Relaxed structures from a DFT study of these cases:
- bis(acetylacetonato)dicarbonylruthenium adsorbed on amorphous Ta2O5 with 4.7 OH per nm²
- the reaction O-H* + Ru(acac)2(CO)2 → O-Ru(acac)(CO)2* + Hacac (Ru(acac)2(CO)2 = bis(acetylacetonato)dicarbonylruthenium) on amorphous Ta2O5 with 4.7 OH per nm²
- the reaction Ru(acac)2(CO)2 → Ru(acac)(CO)2* + acac* (Ru(acac)2(CO)2 = bis(acetylacetonato)dicarbonylruthenium) on amorphous Ta2O5 with 4.7 OH per nm²

They can include metastable forms and reference structures, such as a clean host or a free molecule. Learned potentials proposed many of the starting structures, and made any amorphous part.

A slab (C12H26O72RuTa24), relaxed in r2SCAN+rVV10 with the first 49 atoms held:
135
Lattice="11.1278 0 0 -0.443 11.4116 0 0 0 35" pbc="T T F"
H 3.724 9.519 6
H 2.882 7.387 6.176
O 2.842 9.295 6.318
O 2.924 6.495 6.567
H 0.595 9.244 6.573
H 1.854 0.684 7.546
O 0.745 9.534 7.479
H 6.773 5.905 7.679
O 9.882 7.999 7.74
O 7.698 6.181 7.752
O 4.599 10.292 7.785
O 2.536 0.328 8.125
O 4.84 5.154 8.054
Ta 2.679 9.712 8.248
Ta 3.183 6.081 8.387
O 7.596 0.341 8.471
O 9.711 10.951 8.577
H 5.228 4.592 8.747
O 1.61 5.16 8.701
O 10.525 2.332 8.774
O 10.202 5.142 8.752
Ta 9.133 6.652 8.841
O 3.209 7.957 8.753
Ta 5.841 0.005 9.033
O 1.934 2.64 8.963
Ta 10.502 9.309 9.037
O 4.866 1.625 9.154
Ta 9.224 1.087 9.33
Ta 0.372 3.85 9.551
O 7.918 2.576 9.663
O 1.227 9.526 9.707
Ta 3.028 1.444 9.814
O 8.508 8.423 9.819
O 3.427 10.754 9.916
O -0.254 7.551 10.128
O 3.652 5.792 10.381
O 8.093 5.994 10.474
O 5.946 4.169 10.618
O 5.814 10.594 10.649
Ta 7.89 4.029 10.814
O 9.86 3.814 10.904
O 9.649 0.663 11.041
O 5.704 8.032 10.97
O 10.435 9.963 11.014
O 1.763 1.004 11.234
O 3.557 2.826 11.165
O 1.224 3.877 11.188
Ta 7.494 7.897 11.373
O 2.809 8.551 11.393
Ta 4.326 4.611 11.55
Ta 0.82 8.418 11.547
Ta 4.377 9.524 11.603
Ta -0.206 11.4 12.216
O 1.238 6.729 12.372
O 7.733 9.408 12.451
O 3.79 11.237 12.489
O -0.05 2.028 12.569
O 8.002 3.506 12.588
Ta 1.941 2.73 12.713
O 0.999 9.986 12.72
O 10.262 8.095 12.777
O 2.913 4.616 12.938
O 5.376 5.515 12.885
Ta 10.031 3.592 12.988
O 9.942 5.438 12.991
O 7.707 6.837 13.005
O 4.835 9.026 13.334
O 3.571 2.335 13.692
O 9.696 11.111 13.69
O 1.647 0.885 13.766
O 0.774 3.932 13.819
Ta 1.737 5.848 14.015
Ta 3.51 0.42 14.06
Ta 9.656 7 14.11
O 2.957 7.293 14.207
Ta 8.191 10.151 14.164
O 6.65 11.236 14.231
Ta 6.477 5.975 14.328
O 9.402 3.213 14.773
O 0.164 6.576 14.957
O 8.642 8.478 14.958
O 2.928 10.124 14.981
Ta 3.992 8.566 15.12
O 8.316 5.694 15.158
O 5.602 7.255 15.241
O 6.235 4.345 15.308
O 4.825 0.818 15.473
H 0.333 9.319 15.553
H 3.341 4.639 15.717
O 2.532 5.159 15.679
Ta 7.987 3.785 15.886
H 0.097 11.038 15.984
Ta 6.531 0.331 16.06
O 8.005 10.797 16.143
O 7.337 2.03 16.189
O 5.405 9.699 16.176
C 0.351 10.048 16.362
H 6.011 9.1 16.633
H 0.279 4.113 16.696
H 1.381 10.072 16.726
H 2.904 7.02 16.82
O 3.313 7.899 16.793
H 8.534 10.584 16.932
C 10.615 9.622 17.498
O 8.445 4.215 17.618
O 10.473 8.369 17.642
H 1.585 3.703 17.808
C 0.551 4.032 17.751
O 6.412 0.169 17.98
H 10.701 0.229 18.037
H 9.18 4.826 17.961
O 6.878 7.53 17.965
H -0.105 3.288 18.21
C 10.058 10.616 18.325
C 0.351 5.348 18.432
O 10.25 5.754 18.443
H 5.594 10.821 18.431
C 7.914 7.464 18.46
H 2.395 5.583 18.856
C 1.418 6.025 18.997
Ru 9.576 7.517 19.276
H 3.157 8.243 19.308
C 9.36 10.439 19.528
C 1.371 7.218 19.745
H 8.334 0.535 19.767
H 9.966 1.083 20.144
O 0.325 7.856 20.073
O 9.083 9.331 20.09
C 9.279 0.242 20.235
C 2.671 7.814 20.191
H 3.341 7.051 20.589
C 8.887 6.65 20.781
H 2.498 8.591 20.931
H 9.096 0.017 21.283
O 8.45 6.13 21.703

A slab (C12H26O72RuTa24), relaxed in r2SCAN+rVV10 with the first 49 atoms held:
135
Lattice="11.1278 0 0 -0.443 11.4116 0 0 0 35" pbc="T T F"
H 3.724 9.519 6
H 2.882 7.387 6.176
O 2.842 9.295 6.318
O 2.924 6.495 6.567
H 0.595 9.244 6.573
H 1.854 0.684 7.546
O 0.745 9.534 7.479
H 6.773 5.905 7.679
O 9.882 7.999 7.74
O 7.698 6.181 7.752
O 4.599 10.292 7.785
O 2.536 0.328 8.125
O 4.84 5.154 8.054
Ta 2.679 9.712 8.248
Ta 3.183 6.081 8.387
O 7.596 0.341 8.471
O 9.711 10.951 8.577
H 5.228 4.592 8.747
O 1.61 5.16 8.701
O 10.525 2.332 8.774
O 10.202 5.142 8.752
Ta 9.133 6.652 8.841
O 3.209 7.957 8.753
Ta 5.841 0.005 9.033
O 1.934 2.64 8.963
Ta 10.502 9.309 9.037
O 4.866 1.625 9.154
Ta 9.224 1.087 9.33
Ta 0.372 3.85 9.551
O 7.918 2.576 9.663
O 1.227 9.526 9.707
Ta 3.028 1.444 9.814
O 8.508 8.423 9.819
O 3.427 10.754 9.916
O -0.254 7.551 10.128
O 3.652 5.792 10.381
O 8.093 5.994 10.474
O 5.946 4.169 10.618
O 5.814 10.594 10.649
Ta 7.89 4.029 10.814
O 9.86 3.814 10.904
O 9.649 0.663 11.041
O 5.704 8.032 10.97
O 10.435 9.963 11.014
O 1.763 1.004 11.234
O 3.557 2.826 11.165
O 1.224 3.877 11.188
Ta 7.494 7.897 11.373
O 2.809 8.551 11.393
Ta 0.807 8.431 11.539
Ta 4.33 4.616 11.552
Ta 4.379 9.511 11.612
Ta -0.213 11.401 12.226
O 1.219 6.754 12.387
O 7.685 9.412 12.461
O 3.78 11.195 12.53
O -0.035 2.026 12.568
O 8.016 3.506 12.589
Ta 1.961 2.709 12.714
O 10.196 8.09 12.694
O 0.98 9.975 12.734
O 2.925 4.587 12.95
O 5.365 5.537 12.88
Ta 10.044 3.588 12.979
O 9.973 5.427 12.984
O 7.688 6.822 12.986
O 4.819 8.98 13.348
O 3.585 2.28 13.68
O 9.686 11.11 13.697
O 1.639 0.866 13.778
O 0.804 3.919 13.844
Ta 1.738 5.837 13.989
Ta 3.492 0.379 14.099
Ta 9.646 7.013 14.068
O 3.081 7.124 14.19
Ta 8.168 10.162 14.161
O 6.67 11.303 14.243
Ta 6.475 5.978 14.323
O 9.435 3.193 14.766
O 0.155 6.685 14.9
O 8.63 8.471 14.923
O 2.869 10.046 14.994
O 8.319 5.695 15.127
Ta 3.978 8.523 15.131
O 6.277 4.306 15.239
O 5.632 7.231 15.314
O 4.789 0.759 15.53
H -0.145 9.472 15.736
O 2.329 5.292 15.826
Ta 8.014 3.785 15.85
Ta 6.534 0.327 16.086
O 7.346 2.039 16.157
O 5.358 9.669 16.165
O 7.938 10.663 16.17
H 1.826 4.609 16.278
H 6.026 9.084 16.547
H 2.896 6.844 16.641
O 3.215 7.77 16.724
C -0.177 9.826 16.771
H 10.408 10.769 16.795
H 8.287 10.084 16.886
H 0.862 9.98 17.063
H 4.992 5.135 17.19
O 8.537 4.279 17.577
H 1.005 7.738 17.693
C 10.316 8.797 17.661
O 9.061 8.924 17.93
O 6.501 0.171 17.97
H 8.191 5.089 18.017
C 0.003 7.755 18.102
C 5.3 5.068 18.238
H 6.008 4.244 18.338
H 0.028 4.648 18.492
H 1.489 5.664 18.53
O 7.173 6.515 18.495
H 3.954 10.026 18.5
H 6.337 10.878 18.577
C 5.908 6.363 18.672
H 4.408 4.852 18.823
C 10.756 6.678 18.905
C 0.524 5.48 19
C 5.056 7.337 19.197
H 4.011 7.072 19.259
C 5.351 8.689 19.361
O 6.534 9.201 19.36
C 4.215 9.654 19.495
O 9.686 6.582 19.599
Ru 8.206 7.98 19.62
H 3.337 9.16 19.906
H 0.654 5.189 20.043
H 4.499 10.507 20.109
C 9.135 9.212 20.639
C 7.53 7.239 21.179
O 9.706 9.97 21.282
O 7.165 6.794 22.169

A slab (C12H26O72RuTa24), relaxed in r2SCAN+rVV10 with the first 49 atoms held:
135
Lattice="11.1278 0 0 -0.443 11.4116 0 0 0 35" pbc="T T F"
H 3.724 9.519 6
H 2.882 7.387 6.176
O 2.842 9.295 6.318
O 2.924 6.495 6.567
H 0.595 9.244 6.573
H 1.854 0.684 7.546
O 0.745 9.534 7.479
H 6.773 5.905 7.679
O 9.882 7.999 7.74
O 7.698 6.181 7.752
O 4.599 10.292 7.785
O 2.536 0.328 8.125
O 4.84 5.154 8.054
Ta 2.679 9.712 8.248
Ta 3.183 6.081 8.387
O 7.596 0.341 8.471
O 9.711 10.951 8.577
H 5.228 4.592 8.747
O 1.61 5.16 8.701
O 10.525 2.332 8.774
O 10.202 5.142 8.752
Ta 9.133 6.652 8.841
O 3.209 7.957 8.753
Ta 5.841 0.005 9.033
O 1.934 2.64 8.963
Ta 10.502 9.309 9.037
O 4.866 1.625 9.154
Ta 9.224 1.087 9.33
Ta 0.372 3.85 9.551
O 7.918 2.576 9.663
O 1.227 9.526 9.707
Ta 3.028 1.444 9.814
O 8.508 8.423 9.819
O 3.427 10.754 9.916
O -0.254 7.551 10.128
O 3.652 5.792 10.381
O 8.093 5.994 10.474
O 5.946 4.169 10.618
O 5.814 10.594 10.649
Ta 7.89 4.029 10.814
O 9.86 3.814 10.904
O 9.649 0.663 11.041
O 5.704 8.032 10.97
O 10.435 9.963 11.014
O 1.763 1.004 11.234
O 3.557 2.826 11.165
O 1.224 3.877 11.188
Ta 7.494 7.897 11.373
O 2.809 8.551 11.393
Ta 0.809 8.429 11.543
Ta 4.327 4.614 11.553
Ta 4.38 9.511 11.608
Ta -0.209 11.401 12.218
O 1.213 6.762 12.404
O 7.695 9.41 12.46
O 3.788 11.201 12.52
O -0.032 2.027 12.569
O 8.012 3.505 12.587
Ta 1.959 2.718 12.716
O 10.188 8.093 12.699
O 0.979 9.976 12.736
O 5.365 5.522 12.888
Ta 10.042 3.588 12.977
O 2.917 4.597 12.95
O 9.959 5.426 12.999
O 7.685 6.815 12.995
O 4.83 8.973 13.332
O 3.592 2.292 13.669
O 9.683 11.117 13.683
O 1.647 0.869 13.782
O 0.797 3.923 13.843
Ta 1.736 5.841 14.013
Ta 3.503 0.392 14.087
Ta 9.636 7.022 14.072
O 3.082 7.13 14.206
Ta 8.17 10.171 14.163
O 6.659 11.292 14.238
Ta 6.476 5.955 14.332
O 9.416 3.173 14.756
O 0.14 6.689 14.907
O 8.612 8.479 14.937
O 2.925 10.059 14.978
Ta 4.008 8.518 15.126
O 8.324 5.682 15.162
O 6.271 4.298 15.265
O 5.649 7.228 15.307
O 4.798 0.784 15.521
O 2.3 5.3 15.835
H -0.05 10.785 15.769
Ta 8.016 3.775 15.858
Ta 6.527 0.327 16.082
O 5.433 9.671 16.095
O 7.352 2.045 16.184
H 10.593 9.138 16.177
O 7.99 10.76 16.152
H 1.8 4.64 16.323
H 1.166 9.64 16.341
H 6.127 9.092 16.434
C 0.133 9.952 16.457
H 2.902 6.919 16.735
O 3.268 7.826 16.748
H 8.555 10.498 16.914
O 8.515 4.2 17.634
C -0.163 10.372 17.853
O 6.435 0.133 17.962
H 5.913 7.229 17.974
O 9.717 10.369 18.177
H 8.48 3.55 18.348
H 1.876 10.682 18.259
H 5.216 8.771 18.523
H 6.325 10.858 18.57
C 0.886 10.743 18.689
C 5.872 7.947 18.794
H 8.053 6.5 18.887
H 0.287 6.912 19.144
C 7.24 8.424 19.182
H 10.139 5.681 19.289
C 8.276 7.495 19.25
O 7.322 9.682 19.445
O 8.558 2 19.639
H 5.425 7.43 19.648
C 10.554 6.582 19.733
C 8.875 0.908 19.825
C 9.557 7.7 19.777
C 0.801 11.202 20.009
H 3.365 0.2 20.054
Ru 9.053 10.6 20.121
O 9.978 8.772 20.319
C 2.5 0.214 20.712
H -0.21 6.375 20.741
O -0.25 11.307 20.723
H 2.365 1.217 21.122
H 2.231 10.957 21.558
C 8.416 10.658 21.871
O 8.023 10.692 22.945

A slab (C12H26O72RuTa24), relaxed in r2SCAN+rVV10 with the first 49 atoms held:
135
Lattice="11.1278 0 0 -0.443 11.4116 0 0 0 35" pbc="T T F"
H 3.724 9.519 6
H 2.882 7.387 6.176
O 2.842 9.295 6.318
O 2.924 6.495 6.567
H 0.595 9.244 6.573
H 1.854 0.684 7.546
O 0.745 9.534 7.479
H 6.773 5.905 7.679
O 9.882 7.999 7.74
O 7.698 6.181 7.752
O 4.599 10.292 7.785
O 2.536 0.328 8.125
O 4.84 5.154 8.054
Ta 2.679 9.712 8.248
Ta 3.183 6.081 8.387
O 7.596 0.341 8.471
O 9.711 10.951 8.577
H 5.228 4.592 8.747
O 1.61 5.16 8.701
O 10.525 2.332 8.774
O 10.202 5.142 8.752
Ta 9.133 6.652 8.841
O 3.209 7.957 8.753
Ta 5.841 0.005 9.033
O 1.934 2.64 8.963
Ta 10.502 9.309 9.037
O 4.866 1.625 9.154
Ta 9.224 1.087 9.33
Ta 0.372 3.85 9.551
O 7.918 2.576 9.663
O 1.227 9.526 9.707
Ta 3.028 1.444 9.814
O 8.508 8.423 9.819
O 3.427 10.754 9.916
O -0.254 7.551 10.128
O 3.652 5.792 10.381
O 8.093 5.994 10.474
O 5.946 4.169 10.618
O 5.814 10.594 10.649
Ta 7.89 4.029 10.814
O 9.86 3.814 10.904
O 9.649 0.663 11.041
O 5.704 8.032 10.97
O 10.435 9.963 11.014
O 1.763 1.004 11.234
O 3.557 2.826 11.165
O 1.224 3.877 11.188
Ta 7.494 7.897 11.373
O 2.809 8.551 11.393
Ta 0.81 8.426 11.55
Ta 4.329 4.615 11.552
Ta 4.379 9.51 11.613
Ta -0.216 11.407 12.217
O 1.219 6.773 12.442
O 7.705 9.408 12.464
O 3.747 11.188 12.515
O -0.047 2.032 12.551
O 8.009 3.507 12.585
Ta 1.951 2.709 12.717
O 10.195 8.106 12.708
O 0.993 9.986 12.724
O 5.369 5.552 12.866
Ta 10.045 3.596 12.973
O 2.936 4.58 12.977
O 9.952 5.436 12.981
O 7.699 6.828 12.995
O 4.832 8.995 13.343
O 3.557 2.251 13.683
O 9.686 11.113 13.69
O 1.595 0.865 13.771
O 0.789 3.927 13.827
Ta 1.758 5.824 14.036
Ta 3.433 0.337 14.08
Ta 9.646 7.019 14.07
O 3.121 7.111 14.199
Ta 8.188 10.151 14.162
O 6.664 11.258 14.238
Ta 6.485 5.969 14.312
O 9.408 3.189 14.751
O 0.14 6.668 14.908
O 8.656 8.487 14.969
O 2.875 10.024 15.004
Ta 4 8.507 15.139
O 6.276 4.283 15.194
O 8.322 5.686 15.154
O 5.679 7.249 15.292
O 4.779 0.754 15.463
Ta 7.999 3.768 15.844
O 2.234 5.332 15.876
Ta 6.494 0.335 16.049
O 7.312 2.032 16.187
O 5.394 9.678 16.156
O 7.965 10.76 16.166
H 6.088 9.092 16.482
H 4.251 3.368 16.635
H 1.626 5.055 16.579
H 2.984 6.836 16.703
O 3.334 7.752 16.758
H 8.448 10.456 16.937
H 0.236 7.315 16.99
O 10.372 1.573 17.269
O 8.416 4.215 17.609
C 4.6 3.529 17.653
H 5.3 4.362 17.677
O 6.321 0.183 17.961
C 10.895 2.245 18.038
H 5.125 2.625 17.98
H 8.843 4.967 18.057
C 0.191 7.385 18.078
O 2.41 3.078 18.301
O 0.544 5.073 18.275
H 1.202 7.648 18.403
H 10.63 8.171 18.38
H 5.44 10.867 18.406
C 3.446 3.77 18.569
C -0.168 6.059 18.664
Ru 0.65 3.272 19.317
C 3.603 4.679 19.628
C 9.895 5.971 19.576
H 4.555 5.189 19.675
H 9.358 6.888 19.774
C 0.927 1.729 20.302
O 10.051 3.708 20.348
C 9.499 4.846 20.33
C 2.681 4.978 20.629
H 7.465 4.391 20.696
O 1.505 4.493 20.738
O 1.103 0.772 20.908
C 8.268 4.949 21.185
H 7.948 5.979 21.326
H 4.053 6.352 21.581
C 3.047 5.958 21.706
H 2.33 6.781 21.698
H 8.452 4.476 22.148
H 2.963 5.471 22.679

A slab (C12H26O72RuTa24), relaxed in r2SCAN+rVV10 with the first 49 atoms held:
135
Lattice="11.1278 0 0 -0.443 11.4116 0 0 0 35" pbc="T T F"
H 3.724 9.519 6
H 2.882 7.387 6.176
O 2.842 9.295 6.318
O 2.924 6.495 6.567
H 0.595 9.244 6.573
H 1.854 0.684 7.546
O 0.745 9.534 7.479
H 6.773 5.905 7.679
O 9.882 7.999 7.74
O 7.698 6.181 7.752
O 4.599 10.292 7.785
O 2.536 0.328 8.125
O 4.84 5.154 8.054
Ta 2.679 9.712 8.248
Ta 3.183 6.081 8.387
O 7.596 0.341 8.471
O 9.711 10.951 8.577
H 5.228 4.592 8.747
O 1.61 5.16 8.701
O 10.525 2.332 8.774
O 10.202 5.142 8.752
Ta 9.133 6.652 8.841
O 3.209 7.957 8.753
Ta 5.841 0.005 9.033
O 1.934 2.64 8.963
Ta 10.502 9.309 9.037
O 4.866 1.625 9.154
Ta 9.224 1.087 9.33
Ta 0.372 3.85 9.551
O 7.918 2.576 9.663
O 1.227 9.526 9.707
Ta 3.028 1.444 9.814
O 8.508 8.423 9.819
O 3.427 10.754 9.916
O -0.254 7.551 10.128
O 3.652 5.792 10.381
O 8.093 5.994 10.474
O 5.946 4.169 10.618
O 5.814 10.594 10.649
Ta 7.89 4.029 10.814
O 9.86 3.814 10.904
O 9.649 0.663 11.041
O 5.704 8.032 10.97
O 10.435 9.963 11.014
O 1.763 1.004 11.234
O 3.557 2.826 11.165
O 1.224 3.877 11.188
Ta 7.494 7.897 11.373
O 2.809 8.551 11.393
Ta 0.807 8.43 11.539
Ta 4.33 4.616 11.552
Ta 4.378 9.511 11.612
Ta -0.213 11.4 12.226
O 1.219 6.753 12.386
O 7.684 9.412 12.462
O 3.782 11.194 12.531
O -0.034 2.025 12.568
O 8.016 3.506 12.589
Ta 1.962 2.71 12.714
O 10.193 8.089 12.692
O 0.979 9.974 12.735
O 2.923 4.587 12.948
O 5.364 5.536 12.881
Ta 10.044 3.587 12.979
O 9.975 5.426 12.987
O 7.687 6.821 12.986
O 4.818 8.977 13.348
O 3.586 2.282 13.68
O 9.686 11.11 13.697
O 1.641 0.867 13.778
O 0.805 3.917 13.845
Ta 1.736 5.836 13.99
Ta 3.495 0.381 14.1
Ta 9.646 7.014 14.069
O 3.076 7.126 14.195
Ta 8.168 10.163 14.161
O 6.67 11.305 14.244
Ta 6.475 5.977 14.324
O 9.434 3.192 14.766
O 0.155 6.69 14.9
O 8.63 8.472 14.924
O 2.872 10.048 14.995
O 8.319 5.695 15.128
Ta 3.978 8.525 15.131
O 6.279 4.306 15.241
O 5.631 7.229 15.315
O 4.79 0.762 15.531
H -0.137 9.46 15.74
O 2.327 5.282 15.822
Ta 8.016 3.787 15.853
Ta 6.536 0.329 16.088
O 7.348 2.04 16.161
H 1.857 4.558 16.246
O 5.361 9.669 16.164
O 7.94 10.664 16.171
H 6.028 9.084 16.545
H 2.9 6.849 16.652
O 3.217 7.775 16.727
C -0.176 9.819 16.773
H 10.408 10.762 16.788
H 8.287 10.085 16.887
H 0.861 9.976 17.071
H 5.021 5.106 17.201
O 8.542 4.28 17.579
H 0.998 7.725 17.69
C 10.315 8.793 17.664
O 9.061 8.925 17.935
O 6.5 0.169 17.971
H 8.196 5.091 18.018
C -0.001 7.749 18.106
C 5.314 5.054 18.253
H 6.023 4.235 18.373
H 1.434 5.611 18.448
O 7.177 6.514 18.502
H 3.931 9.99 18.479
H 6.33 10.872 18.577
H -0.022 4.609 18.678
C 5.914 6.356 18.679
H 4.414 4.842 18.829
C 10.752 6.679 18.917
C 0.524 5.486 19.033
C 5.055 7.329 19.197
H 4.011 7.059 19.258
C 5.345 8.683 19.355
O 6.526 9.199 19.356
C 4.205 9.643 19.48
O 9.685 6.591 19.617
Ru 8.202 7.984 19.626
H 3.334 9.151 19.909
H 0.769 5.308 20.082
H 4.487 10.511 20.073
C 9.128 9.222 20.64
C 7.523 7.249 21.186
O 9.699 9.984 21.278
O 7.153 6.808 22.175

A slab (C12H26O72RuTa24), relaxed in r2SCAN+rVV10 with the first 49 atoms held:
135
Lattice="11.1278 0 0 -0.443 11.4116 0 0 0 35" pbc="T T F"
H 3.724 9.519 6
H 2.882 7.387 6.176
O 2.842 9.295 6.318
O 2.924 6.495 6.567
H 0.595 9.244 6.573
H 1.854 0.684 7.546
O 0.745 9.534 7.479
H 6.773 5.905 7.679
O 9.882 7.999 7.74
O 7.698 6.181 7.752
O 4.599 10.292 7.785
O 2.536 0.328 8.125
O 4.84 5.154 8.054
Ta 2.679 9.712 8.248
Ta 3.183 6.081 8.387
O 7.596 0.341 8.471
O 9.711 10.951 8.577
H 5.228 4.592 8.747
O 1.61 5.16 8.701
O 10.525 2.332 8.774
O 10.202 5.142 8.752
Ta 9.133 6.652 8.841
O 3.209 7.957 8.753
Ta 5.841 0.005 9.033
O 1.934 2.64 8.963
Ta 10.502 9.309 9.037
O 4.866 1.625 9.154
Ta 9.224 1.087 9.33
Ta 0.372 3.85 9.551
O 7.918 2.576 9.663
O 1.227 9.526 9.707
Ta 3.028 1.444 9.814
O 8.508 8.423 9.819
O 3.427 10.754 9.916
O -0.254 7.551 10.128
O 3.652 5.792 10.381
O 8.093 5.994 10.474
O 5.946 4.169 10.618
O 5.814 10.594 10.649
Ta 7.89 4.029 10.814
O 9.86 3.814 10.904
O 9.649 0.663 11.041
O 5.704 8.032 10.97
O 10.435 9.963 11.014
O 1.763 1.004 11.234
O 3.557 2.826 11.165
O 1.224 3.877 11.188
Ta 7.494 7.897 11.373
O 2.809 8.551 11.393
Ta 4.329 4.615 11.552
Ta 0.81 8.425 11.551
Ta 4.378 9.51 11.613
Ta -0.216 11.407 12.217
O 1.219 6.773 12.443
O 7.705 9.408 12.464
O 3.748 11.188 12.516
O -0.045 2.031 12.551
O 8.01 3.509 12.585
Ta 1.953 2.708 12.716
O 10.196 8.106 12.71
O 0.993 9.986 12.724
O 5.369 5.554 12.865
Ta 10.048 3.597 12.97
O 2.937 4.58 12.977
O 9.955 5.437 12.983
O 7.701 6.828 12.995
O 4.832 8.994 13.344
O 3.56 2.251 13.681
O 9.687 11.112 13.691
O 1.598 0.866 13.771
O 0.79 3.926 13.826
Ta 1.758 5.823 14.039
Ta 3.435 0.338 14.081
Ta 9.648 7.019 14.072
O 3.121 7.11 14.2
Ta 8.189 10.152 14.162
O 6.666 11.261 14.239
Ta 6.486 5.968 14.311
O 9.409 3.186 14.746
O 0.142 6.671 14.912
O 8.656 8.486 14.97
O 2.876 10.024 15.003
Ta 4 8.507 15.137
O 6.278 4.28 15.188
O 8.323 5.686 15.154
O 5.679 7.247 15.292
O 4.78 0.754 15.465
Ta 8 3.765 15.838
O 2.235 5.326 15.874
Ta 6.494 0.335 16.051
O 7.314 2.029 16.187
O 5.394 9.678 16.156
O 7.965 10.756 16.168
H 6.087 9.089 16.481
H 1.634 5.046 16.582
H 4.302 3.446 16.656
H 2.986 6.838 16.706
O 3.335 7.753 16.758
H 8.438 10.429 16.936
H 0.227 7.301 17.018
O 10.446 1.57 17.184
O 8.425 4.205 17.602
C 4.644 3.594 17.678
H 5.326 4.441 17.722
O 6.322 0.184 17.964
C 10.956 2.223 17.976
H 5.187 2.696 17.989
H 8.854 4.952 18.055
C 0.192 7.359 18.107
O 2.46 3.083 18.298
O 0.569 5.049 18.28
H 1.204 7.624 18.426
H 10.628 8.137 18.425
H 5.434 10.872 18.409
C 3.478 3.791 18.59
C -0.154 6.023 18.679
Ru 0.683 3.231 19.291
C 9.906 5.911 19.585
C 3.607 4.682 19.668
H 4.548 5.21 19.735
H 9.36 6.82 19.795
C 0.963 1.671 20.247
O 10.066 3.63 20.306
C 9.508 4.766 20.308
H 7.508 4.201 20.701
O 1.5 4.434 20.748
C 2.666 4.945 20.662
O 1.137 0.702 20.836
C 8.27 4.841 21.154
H 7.884 5.854 21.237
H 4.019 6.277 21.701
H 2.316 6.779 21.671
C 2.992 5.925 21.752
H 8.481 4.44 22.145
H 2.807 5.463 22.723

A slab (C7H18O70RuTa24), relaxed in r2SCAN+rVV10 with the first 49 atoms held:
120
Lattice="11.1278 0 0 -0.443 11.4116 0 0 0 35" pbc="T T F"
H 3.724 9.519 6
H 2.882 7.387 6.176
O 2.842 9.295 6.318
O 2.924 6.495 6.567
H 0.595 9.244 6.573
H 1.854 0.684 7.546
O 0.745 9.534 7.479
H 6.773 5.905 7.679
O 9.882 7.999 7.74
O 7.698 6.181 7.752
O 4.599 10.292 7.785
O 2.536 0.328 8.125
O 4.84 5.154 8.054
Ta 2.679 9.712 8.248
Ta 3.183 6.081 8.387
O 7.596 0.341 8.471
O 9.711 10.951 8.577
H 5.228 4.592 8.747
O 1.61 5.16 8.701
O 10.525 2.332 8.774
O 10.202 5.142 8.752
Ta 9.133 6.652 8.841
O 3.209 7.957 8.753
Ta 5.841 0.005 9.033
O 1.934 2.64 8.963
Ta 10.502 9.309 9.037
O 4.866 1.625 9.154
Ta 9.224 1.087 9.33
Ta 0.372 3.85 9.551
O 7.918 2.576 9.663
O 1.227 9.526 9.707
Ta 3.028 1.444 9.814
O 8.508 8.423 9.819
O 3.427 10.754 9.916
O -0.254 7.551 10.128
O 3.652 5.792 10.381
O 8.093 5.994 10.474
O 5.946 4.169 10.618
O 5.814 10.594 10.649
Ta 7.89 4.029 10.814
O 9.86 3.814 10.904
O 9.649 0.663 11.041
O 5.704 8.032 10.97
O 10.435 9.963 11.014
O 1.763 1.004 11.234
O 3.557 2.826 11.165
O 1.224 3.877 11.188
Ta 7.494 7.897 11.373
O 2.809 8.551 11.393
Ta 4.334 4.618 11.558
Ta 0.796 8.424 11.559
Ta 4.365 9.528 11.58
Ta -0.234 11.405 12.234
O 1.252 6.774 12.436
O -0.037 2.026 12.53
O 7.699 9.39 12.49
O 3.766 11.169 12.513
O 8.006 3.525 12.587
Ta 1.959 2.705 12.707
O 10.22 8.083 12.729
O 0.99 9.994 12.717
O 5.382 5.528 12.881
Ta 10.063 3.588 12.958
O 2.929 4.582 12.961
O 9.991 5.429 12.952
O 7.702 6.81 12.987
O 4.868 9.003 13.342
O 3.566 2.24 13.645
O 9.658 11.103 13.703
O 1.582 0.87 13.783
O 0.799 3.912 13.846
Ta 1.764 5.824 14.034
Ta 3.418 0.33 14.075
Ta 9.657 6.97 14.082
Ta 8.177 10.111 14.204
Ta 6.51 5.939 14.336
O 3.104 7.121 14.264
O 6.601 11.162 14.292
O 9.407 3.073 14.683
O 0.152 6.62 14.928
O 2.858 9.981 14.894
O 8.672 8.438 14.963
O 8.338 5.606 15.119
Ta 4.093 8.54 15.061
O 6.24 4.267 15.232
O 5.698 7.26 15.276
O 4.688 0.733 15.502
Ta 7.946 3.563 15.757
O 2.352 5.274 15.853
Ta 6.352 0.089 16.102
O 7.286 1.878 16.06
O 7.886 10.578 16.223
H 1.922 4.537 16.296
O 5.105 9.715 16.426
O 3.196 7.862 16.733
H 2.859 6.947 16.795
H 8.124 9.938 16.899
O 8.553 3.951 17.513
H 9.014 4.778 17.682
H 5.756 4.866 17.805
O 1.949 11.339 17.794
C 2.712 10.496 17.935
O 6.444 0.37 18.007
Ru 3.951 9.132 18.216
H 7.052 0.987 18.42
O 5.328 7.618 18.411
H 7.031 5.872 18.497
C 6.063 5.421 18.697
C 5.052 6.496 18.935
H 6.133 4.715 19.523
O 2.703 8.262 19.557
C 4.718 10.116 19.582
C 3.893 6.188 19.664
C 2.844 7.054 19.957
H 3.823 5.185 20.061
H 0.775 6.692 20.291
O 5.128 10.615 20.529
C 1.716 6.588 20.832
H 1.844 5.557 21.15
H 1.653 7.234 21.71
